Relaxed structures from a DFT study of an adlayer of atomic I on Al-terminated NiAl(100)

They can include metastable forms and reference structures, such as a clean host or a free molecule. Learned potentials proposed many of the starting structures, and made any amorphous part.

A slab (Al48I6Ni36), relaxed in rev-vdW-DF2 with the first 48 atoms held:
90
Lattice="10.3862 0 0 -3.9947 9.5872 0 0 0 25" pbc="T T F"
Al 1.997 0.4 6
Al 5.992 1.198 6
Al -0.399 1.997 6
Al 3.595 2.796 6
Al 7.59 3.595 6
Al 1.198 4.394 6
Al 5.193 5.193 6
Al -1.198 5.992 6
Al 2.796 6.791 6
Al 6.791 7.59 6
Al 0.399 8.389 6
Al 4.394 9.188 6
Ni 0 0 7.44
Ni 3.995 0.799 7.44
Ni 7.989 1.598 7.44
Ni 1.598 2.397 7.44
Ni 5.593 3.196 7.44
Ni -0.799 3.995 7.44
Ni 3.196 4.794 7.44
Ni 7.19 5.593 7.44
Ni 0.799 6.392 7.44
Ni 4.794 7.19 7.44
Ni -1.598 7.989 7.44
Ni 2.397 8.788 7.44
Al 1.997 0.4 8.881
Al 5.992 1.198 8.881
Al -0.399 1.997 8.881
Al 3.595 2.796 8.881
Al 7.59 3.595 8.881
Al 1.198 4.394 8.881
Al 5.193 5.193 8.881
Al -1.198 5.992 8.881
Al 2.796 6.791 8.881
Al 6.791 7.59 8.881
Al 0.399 8.389 8.881
Al 4.394 9.188 8.881
Ni 0 0 10.321
Ni 3.995 0.799 10.321
Ni 7.989 1.598 10.321
Ni 1.598 2.397 10.321
Ni 5.593 3.196 10.321
Ni -0.799 3.995 10.321
Ni 3.196 4.794 10.321
Ni 7.19 5.593 10.321
Ni 0.799 6.392 10.321
Ni 4.794 7.19 10.321
Ni -1.598 7.989 10.321
Ni 2.397 8.788 10.321
Al 1.981 0.416 11.747
Al 5.974 1.202 11.743
Al -1.179 5.978 11.72
Al 2.826 6.766 11.731
Al 6.797 7.603 11.725
Al 0.41 8.414 11.71
Al 4.407 9.197 11.729
Al -0.405 2 11.766
Al 3.567 2.808 11.774
Al 7.573 3.58 11.75
Al 1.205 4.378 11.766
Al 5.186 5.182 11.752
Ni 0.844 6.412 13.141
Ni -1.577 7.991 13.145
Ni 2.469 8.746 13.138
Ni 10.371 0.016 13.243
Ni 3.906 0.853 13.247
Ni 5.538 3.201 13.238
Ni -0.824 3.971 13.245
Ni 7.218 5.599 13.17
Ni 4.83 7.204 13.213
Ni 7.974 1.582 13.259
Ni 1.556 2.386 13.344
Ni 3.198 4.77 13.363
Al 0.437 8.42 14.45
Al 5.959 1.155 14.504
Al -1.157 6.017 14.519
Al 6.83 7.583 14.545
Al 1.978 0.346 14.62
Al 7.546 3.596 14.595
Al 1.161 4.437 14.608
Al 5.233 5.22 14.588
Al 2.817 6.806 14.576
Al 4.384 9.173 14.599
Al -0.444 1.995 14.685
Al 3.571 2.783 14.716
I 0.134 5.587 16.933
I -2.626 8.508 16.943
I 6.48 4.635 16.956
I 3.51 7.959 16.971
I 9.43 1.935 17.234
I 3.346 2.461 17.279

A slab (Al48I7Ni36), relaxed in rev-vdW-DF2 with the first 48 atoms held:
91
Lattice="10.3862 0 0 -3.9947 9.5872 0 0 0 25" pbc="T T F"
Al 1.997 0.4 6
Al 5.992 1.198 6
Al -0.399 1.997 6
Al 3.595 2.796 6
Al 7.59 3.595 6
Al 1.198 4.394 6
Al 5.193 5.193 6
Al -1.198 5.992 6
Al 2.796 6.791 6
Al 6.791 7.59 6
Al 0.399 8.389 6
Al 4.394 9.188 6
Ni 0 0 7.44
Ni 3.995 0.799 7.44
Ni 7.989 1.598 7.44
Ni 1.598 2.397 7.44
Ni 5.593 3.196 7.44
Ni -0.799 3.995 7.44
Ni 3.196 4.794 7.44
Ni 7.19 5.593 7.44
Ni 0.799 6.392 7.44
Ni 4.794 7.19 7.44
Ni -1.598 7.989 7.44
Ni 2.397 8.788 7.44
Al 1.997 0.4 8.881
Al 5.992 1.198 8.881
Al -0.399 1.997 8.881
Al 3.595 2.796 8.881
Al 7.59 3.595 8.881
Al 1.198 4.394 8.881
Al 5.193 5.193 8.881
Al -1.198 5.992 8.881
Al 2.796 6.791 8.881
Al 6.791 7.59 8.881
Al 0.399 8.389 8.881
Al 4.394 9.188 8.881
Ni 0 0 10.321
Ni 3.995 0.799 10.321
Ni 7.989 1.598 10.321
Ni 1.598 2.397 10.321
Ni 5.593 3.196 10.321
Ni -0.799 3.995 10.321
Ni 3.196 4.794 10.321
Ni 7.19 5.593 10.321
Ni 0.799 6.392 10.321
Ni 4.794 7.19 10.321
Ni -1.598 7.989 10.321
Ni 2.397 8.788 10.321
Al 1.973 0.394 11.722
Al 5.979 1.201 11.723
Al -0.426 2.01 11.744
Al 3.574 2.803 11.729
Al 5.214 5.186 11.728
Al -1.172 5.98 11.744
Al 2.81 6.788 11.723
Al 6.815 7.596 11.722
Al 0.408 8.385 11.714
Al 4.386 9.192 11.714
Al 7.592 3.599 11.751
Al 1.196 4.39 11.751
Ni 3.951 0.792 13.148
Ni 4.837 7.198 13.148
Ni 10.331 0.013 13.186
Ni 7.948 1.591 13.224
Ni 1.536 2.385 13.214
Ni 5.571 3.19 13.206
Ni 3.217 4.799 13.207
Ni 7.253 5.604 13.213
Ni 0.841 6.398 13.223
Ni -1.544 7.977 13.185
Ni 2.397 8.788 13.162
Ni -0.798 3.995 13.29
Al 1.965 0.378 14.529
Al 5.956 1.194 14.54
Al 3.567 2.772 14.539
Al 5.222 5.218 14.537
Al 2.833 6.795 14.541
Al 6.823 7.611 14.53
Al -0.451 1.979 14.623
Al 7.56 3.592 14.62
Al 1.228 4.398 14.621
Al -1.147 6.011 14.621
Al 0.428 8.423 14.553
Al 4.366 9.153 14.553
I 5.011 0.387 16.931
I 2.522 3.439 16.937
I 6.266 4.548 16.936
I 3.776 7.603 16.932
I -2.796 8.789 16.902
I 9.174 2.018 17.131
I -0.385 5.971 17.129

A slab (Al48I7Ni36), relaxed in rev-vdW-DF2 with the first 48 atoms held:
91
Lattice="10.3862 0 0 -3.9947 9.5872 0 0 0 25" pbc="T T F"
Al 1.997 0.4 6
Al 5.992 1.198 6
Al -0.399 1.997 6
Al 3.595 2.796 6
Al 7.59 3.595 6
Al 1.198 4.394 6
Al 5.193 5.193 6
Al -1.198 5.992 6
Al 2.796 6.791 6
Al 6.791 7.59 6
Al 0.399 8.389 6
Al 4.394 9.188 6
Ni 0 0 7.44
Ni 3.995 0.799 7.44
Ni 7.989 1.598 7.44
Ni 1.598 2.397 7.44
Ni 5.593 3.196 7.44
Ni -0.799 3.995 7.44
Ni 3.196 4.794 7.44
Ni 7.19 5.593 7.44
Ni 0.799 6.392 7.44
Ni 4.794 7.19 7.44
Ni -1.598 7.989 7.44
Ni 2.397 8.788 7.44
Al 1.997 0.4 8.881
Al 5.992 1.198 8.881
Al -0.399 1.997 8.881
Al 3.595 2.796 8.881
Al 7.59 3.595 8.881
Al 1.198 4.394 8.881
Al 5.193 5.193 8.881
Al -1.198 5.992 8.881
Al 2.796 6.791 8.881
Al 6.791 7.59 8.881
Al 0.399 8.389 8.881
Al 4.394 9.188 8.881
Ni 0 0 10.321
Ni 3.995 0.799 10.321
Ni 7.989 1.598 10.321
Ni 1.598 2.397 10.321
Ni 5.593 3.196 10.321
Ni -0.799 3.995 10.321
Ni 3.196 4.794 10.321
Ni 7.19 5.593 10.321
Ni 0.799 6.392 10.321
Ni 4.794 7.19 10.321
Ni -1.598 7.989 10.321
Ni 2.397 8.788 10.321
Al 1.99 0.403 11.714
Al 5.968 1.193 11.722
Al -0.413 2 11.722
Al 3.569 2.809 11.744
Al 7.569 3.602 11.728
Al -1.178 5.985 11.728
Al 2.823 6.779 11.744
Al 6.804 7.587 11.723
Al 0.424 8.395 11.721
Al 4.402 9.184 11.714
Al 1.201 4.398 11.751
Al 5.191 5.189 11.752
Ni 7.946 1.591 13.148
Ni -1.554 7.996 13.148
Ni 0.001 0 13.162
Ni 3.941 0.812 13.185
Ni 1.555 2.391 13.223
Ni 5.53 3.184 13.215
Ni -0.821 3.988 13.206
Ni 7.211 5.598 13.206
Ni 0.861 6.404 13.212
Ni 4.836 7.196 13.225
Ni 2.451 8.776 13.186
Ni 3.196 4.793 13.29
Al 5.96 1.176 14.531
Al -0.436 1.992 14.541
Al 7.561 3.57 14.539
Al -1.171 6.016 14.537
Al 6.828 7.595 14.541
Al 0.432 8.411 14.53
Al 1.969 0.365 14.554
Al 3.544 2.778 14.62
Al 1.169 4.391 14.62
Al 5.222 5.197 14.623
Al 2.847 6.81 14.621
Al 4.423 9.222 14.553
I 9.006 1.181 16.931
I 6.52 4.24 16.939
I -0.124 5.353 16.936
I -2.615 8.397 16.934
I 1.195 9.583 16.904
I 2.778 2.816 17.126
I 3.61 6.768 17.13

A slab (Al48I8Ni36), relaxed in rev-vdW-DF2 with the first 48 atoms held:
92
Lattice="10.3862 0 0 -3.9947 9.5872 0 0 0 25" pbc="T T F"
Al 1.997 0.4 6
Al 5.992 1.198 6
Al -0.399 1.997 6
Al 3.595 2.796 6
Al 7.59 3.595 6
Al 1.198 4.394 6
Al 5.193 5.193 6
Al -1.198 5.992 6
Al 2.796 6.791 6
Al 6.791 7.59 6
Al 0.399 8.389 6
Al 4.394 9.188 6
Ni 0 0 7.44
Ni 3.995 0.799 7.44
Ni 7.989 1.598 7.44
Ni 1.598 2.397 7.44
Ni 5.593 3.196 7.44
Ni -0.799 3.995 7.44
Ni 3.196 4.794 7.44
Ni 7.19 5.593 7.44
Ni 0.799 6.392 7.44
Ni 4.794 7.19 7.44
Ni -1.598 7.989 7.44
Ni 2.397 8.788 7.44
Al 1.997 0.4 8.881
Al 5.992 1.198 8.881
Al -0.399 1.997 8.881
Al 3.595 2.796 8.881
Al 7.59 3.595 8.881
Al 1.198 4.394 8.881
Al 5.193 5.193 8.881
Al -1.198 5.992 8.881
Al 2.796 6.791 8.881
Al 6.791 7.59 8.881
Al 0.399 8.389 8.881
Al 4.394 9.188 8.881
Ni 0 0 10.321
Ni 3.995 0.799 10.321
Ni 7.989 1.598 10.321
Ni 1.598 2.397 10.321
Ni 5.593 3.196 10.321
Ni -0.799 3.995 10.321
Ni 3.196 4.794 10.321
Ni 7.19 5.593 10.321
Ni 0.799 6.392 10.321
Ni 4.794 7.19 10.321
Ni -1.598 7.989 10.321
Ni 2.397 8.788 10.321
Al 1.986 0.408 11.735
Al 6 1.193 11.718
Al -0.38 1.984 11.738
Al 3.575 2.81 11.738
Al 7.582 3.601 11.718
Al 1.211 4.386 11.735
Al 5.181 5.201 11.735
Al -1.191 5.987 11.718
Al 2.816 6.778 11.738
Al 6.771 7.603 11.738
Al 0.392 8.394 11.718
Al 4.406 9.18 11.735
Ni 3.972 0.827 13.158
Ni 8.024 1.587 13.158
Ni 5.558 3.206 13.158
Ni -0.776 3.967 13.157
Ni 7.168 5.62 13.158
Ni 0.833 6.381 13.157
Ni -1.633 8 13.157
Ni 2.42 8.761 13.158
Ni 0.001 0 13.257
Ni 1.597 2.397 13.257
Ni 3.197 4.794 13.257
Ni 4.793 7.19 13.257
Al 5.976 1.211 14.487
Al 7.608 3.585 14.486
Al -1.215 6.005 14.487
Al 0.418 8.378 14.486
Al 2.034 0.377 14.604
Al -0.393 1.994 14.636
Al 3.589 2.801 14.637
Al 1.164 4.419 14.604
Al 5.23 5.17 14.604
Al 2.803 6.788 14.636
Al 6.785 7.595 14.636
Al 4.36 9.213 14.604
I 6.95 0.57 16.835
I 6.645 4.234 16.834
I -0.241 5.365 16.835
I -0.544 9.029 16.835
I -0.12 1.823 17.19
I 3.329 2.983 17.19
I 3.078 6.616 17.189
I 6.529 7.777 17.189

A slab (Al48I8Ni36), relaxed in rev-vdW-DF2 with the first 48 atoms held:
92
Lattice="10.3862 0 0 -3.9947 9.5872 0 0 0 25" pbc="T T F"
Al 1.997 0.4 6
Al 5.992 1.198 6
Al -0.399 1.997 6
Al 3.595 2.796 6
Al 7.59 3.595 6
Al 1.198 4.394 6
Al 5.193 5.193 6
Al -1.198 5.992 6
Al 2.796 6.791 6
Al 6.791 7.59 6
Al 0.399 8.389 6
Al 4.394 9.188 6
Ni 0 0 7.44
Ni 3.995 0.799 7.44
Ni 7.989 1.598 7.44
Ni 1.598 2.397 7.44
Ni 5.593 3.196 7.44
Ni -0.799 3.995 7.44
Ni 3.196 4.794 7.44
Ni 7.19 5.593 7.44
Ni 0.799 6.392 7.44
Ni 4.794 7.19 7.44
Ni -1.598 7.989 7.44
Ni 2.397 8.788 7.44
Al 1.997 0.4 8.881
Al 5.992 1.198 8.881
Al -0.399 1.997 8.881
Al 3.595 2.796 8.881
Al 7.59 3.595 8.881
Al 1.198 4.394 8.881
Al 5.193 5.193 8.881
Al -1.198 5.992 8.881
Al 2.796 6.791 8.881
Al 6.791 7.59 8.881
Al 0.399 8.389 8.881
Al 4.394 9.188 8.881
Ni 0 0 10.321
Ni 3.995 0.799 10.321
Ni 7.989 1.598 10.321
Ni 1.598 2.397 10.321
Ni 5.593 3.196 10.321
Ni -0.799 3.995 10.321
Ni 3.196 4.794 10.321
Ni 7.19 5.593 10.321
Ni 0.799 6.392 10.321
Ni 4.794 7.19 10.321
Ni -1.598 7.989 10.321
Ni 2.397 8.788 10.321
Al 1.986 0.407 11.736
Al 5.999 1.193 11.72
Al -0.379 1.984 11.739
Al 3.575 2.81 11.738
Al 7.583 3.6 11.719
Al 1.21 4.387 11.736
Al 5.182 5.201 11.735
Al -1.191 5.987 11.72
Al 2.816 6.778 11.738
Al 6.771 7.604 11.738
Al 0.392 8.394 11.719
Al 4.406 9.18 11.736
Ni 3.97 0.829 13.157
Ni 8.025 1.587 13.156
Ni 5.556 3.206 13.155
Ni -0.775 3.966 13.156
Ni 7.167 5.622 13.155
Ni 0.836 6.381 13.157
Ni -1.635 8.001 13.157
Ni 2.42 8.758 13.157
Ni 0 0.001 13.257
Ni 1.598 2.397 13.257
Ni 3.195 4.794 13.256
Ni 4.793 7.191 13.256
Al 5.977 1.208 14.484
Al 7.604 3.586 14.483
Al -1.212 6.002 14.484
Al 0.413 8.38 14.485
Al 2.033 0.376 14.607
Al -0.396 1.995 14.634
Al 3.591 2.8 14.634
Al 1.164 4.417 14.606
Al 5.228 5.17 14.605
Al 2.801 6.788 14.636
Al 6.786 7.593 14.634
Al 4.36 9.211 14.606
I 6.946 0.567 16.834
I 6.637 4.234 16.832
I -0.245 5.359 16.833
I -0.548 9.024 16.836
I -0.125 1.818 17.187
I 3.322 2.979 17.186
I 3.073 6.61 17.188
I 6.52 7.777 17.186

A slab (Al48I8Ni36), relaxed in rev-vdW-DF2 with the first 48 atoms held:
92
Lattice="10.3862 0 0 -3.9947 9.5872 0 0 0 25" pbc="T T F"
Al 1.997 0.4 6
Al 5.992 1.198 6
Al -0.399 1.997 6
Al 3.595 2.796 6
Al 7.59 3.595 6
Al 1.198 4.394 6
Al 5.193 5.193 6
Al -1.198 5.992 6
Al 2.796 6.791 6
Al 6.791 7.59 6
Al 0.399 8.389 6
Al 4.394 9.188 6
Ni 0 0 7.44
Ni 3.995 0.799 7.44
Ni 7.989 1.598 7.44
Ni 1.598 2.397 7.44
Ni 5.593 3.196 7.44
Ni -0.799 3.995 7.44
Ni 3.196 4.794 7.44
Ni 7.19 5.593 7.44
Ni 0.799 6.392 7.44
Ni 4.794 7.19 7.44
Ni -1.598 7.989 7.44
Ni 2.397 8.788 7.44
Al 1.997 0.4 8.881
Al 5.992 1.198 8.881
Al -0.399 1.997 8.881
Al 3.595 2.796 8.881
Al 7.59 3.595 8.881
Al 1.198 4.394 8.881
Al 5.193 5.193 8.881
Al -1.198 5.992 8.881
Al 2.796 6.791 8.881
Al 6.791 7.59 8.881
Al 0.399 8.389 8.881
Al 4.394 9.188 8.881
Ni 0 0 10.321
Ni 3.995 0.799 10.321
Ni 7.989 1.598 10.321
Ni 1.598 2.397 10.321
Ni 5.593 3.196 10.321
Ni -0.799 3.995 10.321
Ni 3.196 4.794 10.321
Ni 7.19 5.593 10.321
Ni 0.799 6.392 10.321
Ni 4.794 7.19 10.321
Ni -1.598 7.989 10.321
Ni 2.397 8.788 10.321
Al 1.99 0.405 11.72
Al 6.004 1.191 11.736
Al -0.41 2.005 11.736
Al 3.603 2.791 11.72
Al 7.61 3.582 11.739
Al 1.179 4.407 11.739
Al 5.186 5.198 11.72
Al -1.187 5.984 11.735
Al 2.785 6.798 11.736
Al 6.799 7.585 11.719
Al 0.42 8.376 11.739
Al 4.374 9.201 11.738
Ni 10.348 0.01 13.157
Ni 4.018 0.771 13.157
Ni 1.575 2.426 13.157
Ni 5.628 3.185 13.157
Ni 3.16 4.803 13.157
Ni 7.214 5.562 13.156
Ni 4.77 7.222 13.157
Ni -1.561 7.979 13.156
Ni 7.992 1.6 13.257
Ni -0.797 3.996 13.255
Ni 0.799 6.389 13.255
Ni 2.396 8.785 13.257
Al 2.01 0.389 14.485
Al 3.582 2.805 14.486
Al 5.208 5.185 14.485
Al 6.778 7.599 14.483
Al 5.958 1.221 14.605
Al -0.363 1.975 14.606
Al 7.595 3.592 14.634
Al 1.194 4.397 14.635
Al -1.233 6.015 14.605
Al 2.831 6.766 14.606
Al 0.404 8.386 14.634
Al 4.388 9.191 14.635
I 1.043 1.031 16.835
I 4.547 2.159 16.836
I 4.24 5.827 16.835
I -2.643 6.952 16.832
I 7.86 3.41 17.186
I 0.92 4.577 17.188
I 0.671 8.206 17.186
I 4.115 9.371 17.186

A slab (Al48I9Ni36), relaxed in rev-vdW-DF2 with the first 48 atoms held:
93
Lattice="10.3862 0 0 -3.9947 9.5872 0 0 0 25" pbc="T T F"
Al 1.997 0.4 6
Al 5.992 1.198 6
Al -0.399 1.997 6
Al 3.595 2.796 6
Al 7.59 3.595 6
Al 1.198 4.394 6
Al 5.193 5.193 6
Al -1.198 5.992 6
Al 2.796 6.791 6
Al 6.791 7.59 6
Al 0.399 8.389 6
Al 4.394 9.188 6
Ni 0 0 7.44
Ni 3.995 0.799 7.44
Ni 7.989 1.598 7.44
Ni 1.598 2.397 7.44
Ni 5.593 3.196 7.44
Ni -0.799 3.995 7.44
Ni 3.196 4.794 7.44
Ni 7.19 5.593 7.44
Ni 0.799 6.392 7.44
Ni 4.794 7.19 7.44
Ni -1.598 7.989 7.44
Ni 2.397 8.788 7.44
Al 1.997 0.4 8.881
Al 5.992 1.198 8.881
Al -0.399 1.997 8.881
Al 3.595 2.796 8.881
Al 7.59 3.595 8.881
Al 1.198 4.394 8.881
Al 5.193 5.193 8.881
Al -1.198 5.992 8.881
Al 2.796 6.791 8.881
Al 6.791 7.59 8.881
Al 0.399 8.389 8.881
Al 4.394 9.188 8.881
Ni 0 0 10.321
Ni 3.995 0.799 10.321
Ni 7.989 1.598 10.321
Ni 1.598 2.397 10.321
Ni 5.593 3.196 10.321
Ni -0.799 3.995 10.321
Ni 3.196 4.794 10.321
Ni 7.19 5.593 10.321
Ni 0.799 6.392 10.321
Ni 4.794 7.19 10.321
Ni -1.598 7.989 10.321
Ni 2.397 8.788 10.321
Al 2.006 0.412 11.729
Al 5.984 1.186 11.729
Al -0.404 1.99 11.731
Al 3.6 2.803 11.73
Al 7.599 3.608 11.729
Al 1.19 4.381 11.729
Al 5.188 5.186 11.73
Al -1.193 5.999 11.731
Al 2.805 6.804 11.729
Al 6.782 7.577 11.729
Al 0.395 8.382 11.73
Al 4.399 9.195 11.73
Ni 3.995 0.799 13.212
Ni 7.957 1.619 13.165
Ni 1.598 2.397 13.212
Ni 5.625 3.174 13.165
Ni -0.799 3.995 13.212
Ni 3.164 4.815 13.164
Ni 7.191 5.593 13.212
Ni 0.831 6.37 13.165
Ni 4.794 7.191 13.211
Ni -1.63 8.011 13.165
Ni 2.397 8.788 13.212
Ni -3.963 9.566 13.165
Al -0.399 1.998 14.527
Al 3.595 2.796 14.527
Al 5.193 5.194 14.526
Al -1.199 5.992 14.527
Al 0.399 8.389 14.527
Al 4.394 9.187 14.527
Al 2.007 0.414 14.616
Al 5.982 1.185 14.616
Al 7.599 3.61 14.616
Al 1.189 4.38 14.616
Al 2.806 6.805 14.616
Al 6.781 7.576 14.615
I 9.186 0.798 16.749
I 4.392 3.996 16.747
I -0.401 7.191 16.749
I 2.243 0.771 17.19
I 5.743 0.829 17.19
I 0.949 4.025 17.191
I 7.835 3.965 17.192
I 3.042 7.164 17.19
I 6.543 7.218 17.189

A slab (Al48I9Ni36), relaxed in rev-vdW-DF2 with the first 48 atoms held:
93
Lattice="10.3862 0 0 -3.9947 9.5872 0 0 0 25" pbc="T T F"
Al 1.997 0.4 6
Al 5.992 1.198 6
Al -0.399 1.997 6
Al 3.595 2.796 6
Al 7.59 3.595 6
Al 1.198 4.394 6
Al 5.193 5.193 6
Al -1.198 5.992 6
Al 2.796 6.791 6
Al 6.791 7.59 6
Al 0.399 8.389 6
Al 4.394 9.188 6
Ni 0 0 7.44
Ni 3.995 0.799 7.44
Ni 7.989 1.598 7.44
Ni 1.598 2.397 7.44
Ni 5.593 3.196 7.44
Ni -0.799 3.995 7.44
Ni 3.196 4.794 7.44
Ni 7.19 5.593 7.44
Ni 0.799 6.392 7.44
Ni 4.794 7.19 7.44
Ni -1.598 7.989 7.44
Ni 2.397 8.788 7.44
Al 1.997 0.4 8.881
Al 5.992 1.198 8.881
Al -0.399 1.997 8.881
Al 3.595 2.796 8.881
Al 7.59 3.595 8.881
Al 1.198 4.394 8.881
Al 5.193 5.193 8.881
Al -1.198 5.992 8.881
Al 2.796 6.791 8.881
Al 6.791 7.59 8.881
Al 0.399 8.389 8.881
Al 4.394 9.188 8.881
Ni 0 0 10.321
Ni 3.995 0.799 10.321
Ni 7.989 1.598 10.321
Ni 1.598 2.397 10.321
Ni 5.593 3.196 10.321
Ni -0.799 3.995 10.321
Ni 3.196 4.794 10.321
Ni 7.19 5.593 10.321
Ni 0.799 6.392 10.321
Ni 4.794 7.19 10.321
Ni -1.598 7.989 10.321
Ni 2.397 8.788 10.321
Al 2.006 0.412 11.729
Al 5.983 1.185 11.728
Al -0.404 1.99 11.731
Al 3.6 2.804 11.73
Al 7.598 3.608 11.729
Al 1.19 4.381 11.729
Al 5.188 5.186 11.731
Al -1.194 6 11.73
Al 2.805 6.804 11.729
Al 6.782 7.577 11.729
Al 0.395 8.382 11.731
Al 4.399 9.195 11.73
Ni 3.994 0.798 13.213
Ni 7.956 1.619 13.164
Ni 1.598 2.396 13.213
Ni 5.625 3.173 13.165
Ni -0.8 3.994 13.213
Ni 3.163 4.814 13.164
Ni 7.19 5.591 13.213
Ni 0.831 6.369 13.164
Ni 4.793 7.189 13.213
Ni -1.631 8.01 13.165
Ni 2.397 8.787 13.213
Ni -3.963 9.565 13.165
Al -0.399 1.998 14.526
Al 3.594 2.795 14.527
Al 5.193 5.193 14.527
Al -1.2 5.99 14.527
Al 0.4 8.389 14.527
Al 4.393 9.186 14.526
Al 2.006 0.413 14.62
Al 5.982 1.184 14.617
Al 7.599 3.608 14.62
Al 1.189 4.38 14.617
Al 2.805 6.804 14.619
Al 6.781 7.575 14.617
I 9.186 0.796 16.747
I 4.391 3.992 16.748
I -0.401 7.187 16.747
I 2.242 0.766 17.193
I 5.742 0.824 17.193
I 0.948 4.018 17.192
I 7.834 3.962 17.193
I 3.041 7.159 17.192
I 6.541 7.215 17.193
